Relaxed point defects in CuGe12Si16Sb3 (P1)

Each is one defect in a periodic cell, named by the atoms that it adds and removes. Nearby atoms may have rearranged, and its site needn't be the most stable one. Unless it was free, the lattice is the bulk crystal's, which may come from another functional.

Sb in place of one Si atom (Cu4Ge48Sb13Si63, charge +1), relaxed in r2SCAN:
128
Lattice="-10.3393 -9.9077 0.0062 -4.5715 8.7289 -10.4002 2.2759 -11.0927 -10.3961" pbc="T T T"
Si -8.322 -6.823 -19.613
Sb -3.527 -3.575 -19.104
Si -9.331 -10.349 -18.474
Si -11.55 -9.526 -18.2
Si -4.731 -7.243 -17.82
Ge -7.006 -6.407 -17.625
Ge -10.456 -13.866 -17.146
Ge -7.086 -3.968 -17.128
Si -2.383 -3.172 -16.835
Si -5.874 -10.783 -16.575
Si -2.401 -0.818 -16.556
Ge -8.143 -9.935 -16.407
Ge -4.69 -0.019 -16.406
Si -8.172 -7.577 -15.86
Si -1.281 -7.581 -15.872
Ge -10.439 -6.707 -15.777
Ge -3.549 -6.72 -15.781
Si -10.469 -4.354 -15.239
Si -3.589 -4.374 -15.207
Si -9.249 -13.46 -15.098
Si -5.817 -3.546 -15.111
Si -9.325 -11.127 -14.663
Si -5.87 -1.219 -14.668
Ge -11.607 -10.377 -14.469
Ge -4.736 -10.395 -14.497
Ge -8.161 -0.493 -14.509
Ge -11.617 -7.951 -14.015
Ge -4.74 -7.966 -14.024
Si -3.561 2.726 -13.851
Si -7.017 -7.18 -13.844
Si -0.138 -7.18 -13.849
Ge -10.557 -14.708 -13.493
Ge -13.986 -4.799 -13.509
Ge -7.107 -4.799 -13.495
Si -5.909 -13.829 -13.222
Si -9.345 -3.922 -13.226
Si -2.456 -3.93 -13.204
Ge -8.05 -10.735 -12.66
Ge -1.167 -10.73 -12.681
Ge -11.44 -0.819 -12.69
Ge -4.588 -0.839 -12.664
Ge -5.754 -11.536 -12.58
Ge -9.149 -1.632 -12.58
Ge -2.289 -1.633 -12.574
Ge -8.116 -8.348 -12.032
Ge -1.237 -8.348 -12.038
Ge -4.655 1.548 -12.043
Ge -6.986 -17.422 -11.939
Ge -10.417 -7.52 -11.92
Ge -3.541 -7.527 -11.922
Ge -6.97 2.341 -11.946
Ge -6.773 4.695 -11.396
Ge -6.779 -15.076 -11.342
Ge -10.201 -5.172 -11.336
Ge -3.329 -5.176 -11.328
Sb -9.326 -14.419 -11.165
Sb -2.455 -14.428 -11.172
Sb -12.747 -4.512 -11.182
Sb -5.873 -4.503 -11.167
Sb -2.592 -11.693 -10.669
Sb -9.42 -11.694 -10.61
Sb -12.769 -1.782 -10.631
Sb -5.964 -1.78 -10.609
Cu -4.999 -11.272 -10.426
Cu -8.385 -1.371 -10.428
Cu -1.5 -1.38 -10.433
Sb -8.236 -18.682 -10.003
Sb -11.653 -8.857 -10.02
Sb -4.791 -8.84 -10.01
Sb -8.214 1.06 -10.011
Si -7.185 -7.907 -9.824
Si -0.31 -7.897 -9.831
Si -10.605 2.001 -9.828
Si -3.711 1.967 -9.836
Si -7.17 -5.637 -9.214
Si -0.292 -5.63 -9.212
Si -3.664 4.228 -9.227
Si -5.891 4.98 -9.157
Si -5.931 -14.645 -9.1
Si -9.351 -4.73 -9.099
Si -2.474 -4.73 -9.097
Si -5.858 -12.327 -8.663
Si -9.26 -2.414 -8.661
Si -2.394 -2.412 -8.672
Si -8.045 -11.525 -8.431
Si -1.356 -11.458 -8.427
Si -11.443 -1.608 -8.428
Si -4.584 -1.624 -8.431
Si -8.19 -9.171 -8.08
Si -1.333 -9.118 -8.066
Si -4.731 0.728 -8.082
Si -10.414 -8.354 -7.821
Si -3.559 -8.33 -7.807
Si -6.959 1.53 -7.811
Si -7.018 -15.927 -7.437
Si -10.436 -6.026 -7.447
Si -3.574 -6.008 -7.443
Ge -9.302 -15.119 -7.223
Ge -12.718 -5.22 -7.218
Ge -5.854 -5.206 -7.227
Ge -9.365 -12.672 -6.766
Ge -5.907 -2.763 -6.764
Si -4.811 -11.936 -6.594
Si -8.211 -2.028 -6.593
Si -1.331 -2.024 -6.609
Si -4.728 -9.592 -6.186
Si -1.263 0.32 -6.205
Ge -6.999 -8.75 -6.015
Ge -3.536 1.154 -6.022
Si -7.02 -6.391 -5.473
Si -0.139 -6.385 -5.475
Ge -9.29 -5.533 -5.381
Ge -2.413 -5.531 -5.386
Si -2.434 -3.175 -4.861
Si -9.299 -3.179 -4.838
Si -8.129 -12.278 -4.724
Si -4.664 -2.369 -4.728
Si -8.179 -9.95 -4.274
Si -4.725 -0.04 -4.282
Ge -10.467 -9.207 -4.125
Ge -10.478 -6.783 -3.631
Ge -3.597 -6.796 -3.644
Si -5.869 -5.997 -3.453
Ge -5.952 -3.614 -3.11
Si -1.313 -2.753 -2.847
Ge -1.156 -0.456 -2.244
Ge -6.962 -7.167 -1.637
Cu -0.231 -0.055 -0.211

Ge in place of one Sb atom (Cu4Ge49Sb11Si64, charge -1), relaxed in r2SCAN:
128
Lattice="-10.3393 -9.9077 0.0062 -4.5715 8.7289 -10.4002 2.2759 -11.0927 -10.3961" pbc="T T T"
Si -8.312 -6.823 -19.606
Si -3.541 -3.59 -19.066
Si -9.333 -10.35 -18.473
Si -11.561 -9.535 -18.209
Si -4.706 -7.21 -17.843
Ge -6.991 -6.394 -17.617
Ge -10.511 -13.852 -17.163
Ge -7.048 -3.947 -17.14
Si -2.482 -3.21 -16.996
Si -5.867 -10.774 -16.58
Si -2.408 -0.863 -16.585
Ge -8.14 -9.929 -16.402
Ge -4.686 -0.029 -16.409
Si -8.16 -7.565 -15.853
Si -1.283 -7.575 -15.881
Ge -10.437 -6.708 -15.78
Ge -3.556 -6.707 -15.779
Si -10.442 -4.353 -15.231
Si -3.581 -4.348 -15.236
Si -9.281 -13.463 -15.114
Si -5.826 -3.571 -15.083
Si -9.328 -11.132 -14.662
Si -5.861 -1.233 -14.662
Ge -11.62 -10.399 -14.488
Ge -4.735 -10.392 -14.494
Ge -8.154 -0.491 -14.498
Ge -11.619 -7.963 -14.022
Ge -4.741 -7.961 -14.016
Si -0.141 -7.184 -13.851
Si -7.01 -7.143 -13.829
Si -3.563 2.722 -13.849
Ge -10.583 -14.708 -13.493
Ge -13.986 -4.798 -13.497
Ge -7.019 -4.777 -13.349
Si -5.919 -13.834 -13.227
Si -9.294 -3.941 -13.221
Si -2.491 -3.942 -13.195
Ge -8.044 -10.734 -12.658
Ge -1.169 -10.733 -12.66
Ge -11.462 -0.832 -12.667
Ge -5.742 -11.543 -12.571
Ge -9.163 -1.642 -12.577
Ge -2.295 -1.641 -12.576
Ge -4.603 -0.855 -12.64
Ge -8.103 -8.344 -12.03
Ge -1.252 -8.34 -12.033
Ge -4.662 1.542 -12.036
Ge -6.997 -17.439 -11.924
Ge -10.413 -7.521 -11.922
Ge -3.551 -7.488 -11.915
Ge -6.964 2.377 -11.924
Ge -6.787 -15.083 -11.34
Ge -10.197 -5.165 -11.34
Ge -3.5 -5.124 -11.329
Ge -6.747 4.733 -11.339
Sb -9.336 -14.416 -11.169
Sb -2.447 -14.419 -11.167
Sb -12.747 -4.507 -11.167
Ge -5.876 -4.517 -11.165
Sb -9.423 -11.688 -10.607
Sb -2.541 -11.693 -10.603
Sb -5.95 -1.951 -10.643
Sb -12.84 -1.776 -10.608
Cu -4.962 -11.274 -10.422
Cu 1.923 -11.277 -10.427
Cu -8.345 -1.385 -10.445
Cu -1.508 -1.369 -10.427
Sb -8.246 -18.75 -10.007
Sb -11.664 -8.84 -10.012
Sb -4.787 -8.838 -10.014
Sb -8.206 1.045 -10.017
Si -7.172 -7.87 -9.827
Si -0.304 -7.908 -9.827
Si -10.596 2 -9.827
Si -3.725 1.997 -9.83
Si -7.091 -5.568 -9.333
Si -0.306 -5.635 -9.223
Si -3.71 4.269 -9.219
Si -5.926 -14.645 -9.1
Si -9.305 -4.735 -9.115
Si -2.495 -4.734 -9.137
Si -5.892 5.18 -9.099
Si -5.845 -12.324 -8.662
Si -9.264 -2.41 -8.685
Si -2.401 -2.418 -8.667
Si -4.598 -1.627 -8.463
Si -8.033 -11.516 -8.433
Si -1.163 -11.529 -8.418
Si -11.454 -1.615 -8.429
Si -8.179 -9.153 -8.089
Si -1.31 -9.17 -8.076
Si -4.734 0.727 -8.09
Si -10.408 -8.349 -7.815
Si -3.534 -8.347 -7.814
Si -6.956 1.552 -7.818
Si -10.424 -6.016 -7.463
Si -3.562 -6.013 -7.456
Si -7.021 -15.933 -7.445
Ge -5.853 -5.211 -7.269
Ge -9.309 -15.118 -7.232
Ge -12.714 -5.209 -7.232
Ge -9.356 -12.666 -6.764
Ge -5.901 -2.767 -6.775
Si -4.786 -11.935 -6.594
Si -8.214 -2.025 -6.61
Si -1.33 -2.024 -6.606
Si -4.718 -9.587 -6.184
Si -1.258 0.321 -6.193
Ge -6.996 -8.751 -6.013
Ge -3.537 1.153 -6.023
Si -7.012 -6.384 -5.494
Si -0.136 -6.392 -5.477
Ge -9.287 -5.529 -5.39
Ge -2.409 -5.531 -5.392
Si -9.316 -3.171 -4.85
Si -2.429 -3.174 -4.85
Si -8.114 -12.284 -4.717
Si -4.666 -2.37 -4.732
Si -8.18 -9.951 -4.268
Si -4.721 -0.041 -4.273
Ge -10.472 -9.215 -4.097
Ge -10.474 -6.779 -3.632
Ge -3.588 -6.784 -3.632
Si -5.869 -5.999 -3.461
Ge -5.953 -3.615 -3.107
Si -1.316 -2.743 -2.828
Ge -1.142 -0.447 -2.177
Ge -6.965 -7.17 -1.638

Si in place of one Sb atom (Cu4Ge48Sb11Si65, charge -1), relaxed in r2SCAN:
128
Lattice="-10.3393 -9.9077 0.0062 -4.5715 8.7289 -10.4002 2.2759 -11.0927 -10.3961" pbc="T T T"
Si -8.309 -6.825 -19.605
Si -3.542 -3.588 -19.066
Si -9.331 -10.347 -18.471
Si -11.56 -9.533 -18.208
Si -4.706 -7.21 -17.842
Ge -6.99 -6.393 -17.614
Ge -10.512 -13.852 -17.163
Ge -7.046 -3.948 -17.131
Si -2.482 -3.209 -16.997
Si -5.866 -10.774 -16.58
Si -2.407 -0.863 -16.586
Ge -8.138 -9.926 -16.398
Ge -4.685 -0.027 -16.41
Si -1.281 -7.577 -15.885
Si -8.16 -7.559 -15.848
Ge -10.438 -6.706 -15.779
Ge -3.554 -6.707 -15.779
Si -10.437 -4.352 -15.227
Si -3.581 -4.347 -15.236
Si -9.285 -13.463 -15.112
Si -5.825 -3.573 -15.071
Si -9.329 -11.131 -14.661
Si -5.861 -1.233 -14.663
Ge -11.621 -10.398 -14.487
Ge -4.737 -10.391 -14.494
Ge -8.153 -0.49 -14.497
Ge -11.619 -7.963 -14.02
Ge -4.74 -7.961 -14.015
Si -0.141 -7.184 -13.853
Si -7.006 -7.134 -13.823
Si -3.564 2.721 -13.848
Ge -10.591 -14.708 -13.491
Ge -13.987 -4.797 -13.496
Ge -7 -4.77 -13.311
Si -5.919 -13.835 -13.228
Si -9.284 -3.94 -13.216
Si -2.502 -3.945 -13.19
Ge -8.045 -10.732 -12.657
Ge -1.174 -10.729 -12.656
Ge -11.463 -0.832 -12.667
Ge -5.743 -11.543 -12.572
Ge -9.164 -1.64 -12.576
Ge -2.296 -1.643 -12.576
Ge -4.604 -0.862 -12.639
Ge -8.101 -8.343 -12.031
Ge -1.255 -8.333 -12.033
Ge -4.663 1.537 -12.035
Ge -6.996 -17.438 -11.925
Ge -10.412 -7.52 -11.921
Ge -3.556 -7.482 -11.913
Ge -6.963 2.376 -11.923
Ge -6.787 -15.083 -11.34
Ge -10.196 -5.163 -11.34
Ge -3.543 -5.114 -11.327
Ge -6.746 4.732 -11.338
Sb -9.339 -14.419 -11.17
Sb -2.446 -14.418 -11.166
Sb -12.746 -4.507 -11.167
Si -5.876 -4.509 -11.165
Sb -9.425 -11.688 -10.607
Sb -2.543 -11.691 -10.599
Sb -5.948 -1.986 -10.649
Sb -12.841 -1.773 -10.607
Cu -4.964 -11.276 -10.422
Cu 1.921 -11.274 -10.427
Cu -8.339 -1.39 -10.445
Cu -1.511 -1.368 -10.427
Sb -8.246 -18.747 -10.007
Sb -11.664 -8.839 -10.011
Sb -4.786 -8.84 -10.014
Sb -8.202 1.04 -10.018
Si -7.165 -7.859 -9.832
Si -0.305 -7.906 -9.827
Si -10.592 1.997 -9.828
Si -3.726 1.996 -9.83
Si -7.069 -5.546 -9.366
Si -0.314 -5.633 -9.226
Si -3.71 4.268 -9.219
Si -5.925 -14.646 -9.1
Si -9.295 -4.731 -9.122
Si -2.506 -4.732 -9.143
Si -5.891 5.18 -9.097
Si -5.843 -12.325 -8.66
Si -9.265 -2.408 -8.685
Si -2.402 -2.418 -8.666
Si -4.601 -1.633 -8.466
Si -8.03 -11.51 -8.436
Si -1.164 -11.528 -8.412
Si -11.454 -1.613 -8.427
Si -1.31 -9.168 -8.076
Si -8.173 -9.145 -8.093
Si -4.737 0.724 -8.093
Si -10.404 -8.347 -7.815
Si -3.535 -8.345 -7.814
Si -6.957 1.553 -7.818
Si -10.417 -6.014 -7.468
Si -3.561 -6.011 -7.455
Si -7.023 -15.931 -7.445
Ge -5.852 -5.209 -7.28
Ge -9.312 -15.114 -7.235
Ge -12.71 -5.209 -7.236
Ge -9.353 -12.662 -6.765
Ge -5.903 -2.767 -6.774
Si -4.784 -11.935 -6.593
Si -8.216 -2.025 -6.61
Si -1.329 -2.024 -6.606
Si -4.718 -9.587 -6.184
Si -1.256 0.322 -6.194
Ge -6.996 -8.75 -6.013
Ge -3.537 1.148 -6.026
Si -7.011 -6.381 -5.501
Si -0.135 -6.391 -5.478
Ge -9.286 -5.53 -5.391
Ge -2.408 -5.53 -5.392
Si -2.429 -3.173 -4.85
Si -9.318 -3.172 -4.85
Si -8.111 -12.284 -4.715
Si -4.666 -2.368 -4.732
Si -8.181 -9.951 -4.268
Si -4.722 -0.039 -4.271
Ge -10.473 -9.215 -4.097
Ge -10.473 -6.78 -3.633
Ge -3.586 -6.783 -3.632
Si -5.868 -5.997 -3.466
Ge -5.952 -3.614 -3.108
Si -1.317 -2.741 -2.828
Ge -1.146 -0.445 -2.176
Ge -6.963 -7.169 -1.641
